Relaxed structures: P4/mbm YB4(001) on R-3m PdCoO2(01-15)

2 cells of YB4(001) on 5 of PdCoO2(01-15), with [1-10] along [50-5-1]; the film is strained by +1.1% and −0.8% in the plane and +0.2% along its normal. The learned potential PET-MAD placed the film on the substrate, for up to three pairs of terminations. DFT then relaxed up to 6 Å on each side of the interface, with the rest of the substrate held and the rest of the film rigid, and the same atoms of each slab alone.

The strained slab of P4/mbm YB4(001) alone (96 B and 24 Y atoms), relaxed in r2SCAN+rVV10:
120
Lattice="-7.0425 -7.1764 0 7.0425 -7.1764 0 0 0 25.6" pbc="T T F"
Y 2.511 -9.94 7.085
Y -1.764 -7.104 7.085
Y 5.279 -7.104 7.085
Y 2.511 -2.763 7.085
B 0.374 -8.522 7.509
B -3.147 -4.934 7.505
B 3.895 -4.934 7.505
B 0.374 -1.346 7.509
B -1.894 -12.34 8.772
B -2.863 -10.868 8.779
B 0.598 -9.784 8.784
B -2.549 -9.14 8.825
B 4.493 -9.14 8.825
B -0.857 -8.806 8.779
B -5.437 -8.238 8.779
B 1.605 -8.238 8.779
B -3.745 -7.904 8.825
B 3.297 -7.904 8.825
B -6.892 -7.26 8.783
B 0.151 -7.26 8.783
B -3.431 -6.176 8.779
B 3.611 -6.176 8.779
B -1.894 -5.164 8.772
B -4.4 -4.704 8.772
B 2.643 -4.704 8.772
B -2.863 -3.692 8.779
B 0.598 -2.607 8.784
B -0.857 -1.63 8.779
B -0.242 -12.757 8.911
B 0.991 -11.463 8.912
B -0.242 -5.581 8.912
B 0.991 -4.287 8.912
B 0.374 -8.522 9.971
B -3.147 -4.933 9.967
B 3.896 -4.933 9.967
B 0.374 -1.345 9.971
Y -0.914 -10.797 10.844
Y 2.598 -9.852 10.813
Y -1.849 -7.193 10.812
Y 5.194 -7.193 10.812
Y -5.38 -6.247 10.845
Y 1.663 -6.247 10.845
Y -0.914 -3.62 10.844
Y 2.598 -2.675 10.813
B 0.373 -8.522 11.603
B -3.147 -4.933 11.601
B 3.896 -4.933 11.601
B 0.373 -1.346 11.603
B -0.231 -12.753 12.8
B -1.913 -12.402 12.801
B 0.981 -11.465 12.801
B -2.862 -10.861 12.802
B 0.626 -9.779 12.798
B -2.528 -9.152 12.801
B 4.514 -9.152 12.801
B -0.868 -8.776 12.801
B -5.429 -8.266 12.801
B 1.614 -8.266 12.801
B -3.766 -7.895 12.799
B 3.276 -7.895 12.799
B -6.917 -7.266 12.801
B 0.126 -7.266 12.801
B -3.43 -6.184 12.798
B 3.612 -6.184 12.798
B -0.231 -5.577 12.8
B -1.913 -5.225 12.801
B -4.382 -4.645 12.8
B 2.661 -4.645 12.8
B 0.981 -4.289 12.801
B -2.862 -3.685 12.802
B 0.626 -2.603 12.798
B -0.868 -1.599 12.801
B 0.373 -8.523 13.995
B -3.146 -4.936 13.994
B 3.896 -4.935 13.994
B 0.373 -1.347 13.995
Y -0.935 -10.776 14.837
Y 2.596 -9.848 14.826
Y -1.855 -7.203 14.825
Y 5.187 -7.203 14.825
Y -5.362 -6.273 14.836
Y 1.681 -6.273 14.836
Y -0.934 -3.6 14.837
Y 2.596 -2.672 14.826
B 0.371 -8.524 15.617
B -3.148 -4.937 15.615
B 3.895 -4.937 15.615
B 0.371 -1.348 15.617
B -2.546 -9.159 16.695
B 4.496 -9.159 16.695
B -3.757 -7.892 16.698
B 3.286 -7.892 16.698
B -0.229 -12.736 16.764
B 0.974 -11.492 16.762
B -2.927 -10.847 16.814
B 0.66 -9.771 16.814
B -0.881 -8.76 16.819
B -5.421 -8.29 16.819
B 1.621 -8.29 16.819
B 0.081 -7.28 16.818
B -3.372 -6.203 16.813
B 3.67 -6.203 16.813
B -0.229 -5.559 16.764
B -1.915 -5.225 16.813
B 5.127 -5.225 16.813
B -4.382 -4.65 16.816
B 2.66 -4.65 16.816
B 0.974 -4.315 16.762
B -2.926 -3.67 16.814
B 0.66 -2.594 16.814
B -0.881 -1.583 16.819
B 0.081 -0.103 16.818
B 0.37 -8.526 18.077
B -3.15 -4.937 18.072
B 3.893 -4.937 18.072
B 0.37 -1.35 18.077
Y -0.998 -10.71 18.504
Y -5.303 -6.338 18.5
Y 1.74 -6.338 18.5
Y -0.998 -3.533 18.504
